Relaxed point defects in Be2InLiTe4 (Pmn21)

Each is one defect in a periodic cell, named by the atoms that it adds and removes. Nearby atoms may have rearranged, and its site needn't be the most stable one. Unless it was free, the lattice is the bulk crystal's, which may come from another functional.

Na in place of one Be atom (Be11In6Li6NaTe24, charge -1), relaxed in r2SCAN:
48
Lattice="0 7.4605 -7.0075 8.3835 0 -7.0075 -8.3835 -7.4605 -7.0075" pbc="T T T"
Te 0.013 -2.269 -18.28
Be -2.101 -1.132 -17.525
Te -2.047 -1.005 -15.047
Te 2.029 -1.144 -14.945
Te 4.245 2.303 -14.782
Te -0.36 -4.955 -14.747
Te 0.164 2.27 -14.642
In -4.217 -2.453 -14.027
Be 2.205 1.102 -13.987
Be -1.933 1.209 -13.998
In 4.21 5.007 -14.034
Li -0.081 -2.451 -13.937
Te -2.172 -6.396 -11.555
Te 6.179 1.047 -11.56
Te -2.161 1.047 -11.543
Te 2.207 1.061 -11.494
Te -6.15 1.059 -11.341
Te -4.207 -2.299 -11.21
Te -0.013 -2.33 -11.236
Te 4.176 -2.324 -11.159
Te 4.215 5.128 -11.24
Li -4.192 -4.928 -10.58
Be 2.055 6.186 -10.581
Be -2.115 -1.163 -10.513
Be 2.076 -1.155 -10.475
Li -4.151 2.519 -10.46
In 0 2.459 -10.488
In 0.027 -5.047 -10.447
Be -6.278 -1.135 -10.41
Li 4.202 2.52 -10.444
Te 1.907 5.984 -8.196
Te 6.376 -1.052 -8.056
Te -1.996 -0.984 -8.051
Te -3.715 -4.936 -7.951
Te 1.986 -1.074 -7.996
Te -0.016 2.323 -7.673
Te 4.094 2.262 -7.746
Na -6.193 -6.234 -7.241
Li -0.041 -2.561 -7.074
In -4.104 -2.423 -6.954
Be -2.069 1.185 -7.012
Be 6.172 1.162 -7.038
Be 2.045 1.161 -6.947
Li -0.086 4.898 -6.923
Te 2.117 1.037 -4.464
Te -0.079 -2.341 -4.384
Be -2.12 -1.159 -3.511
In -0.085 2.496 -3.471
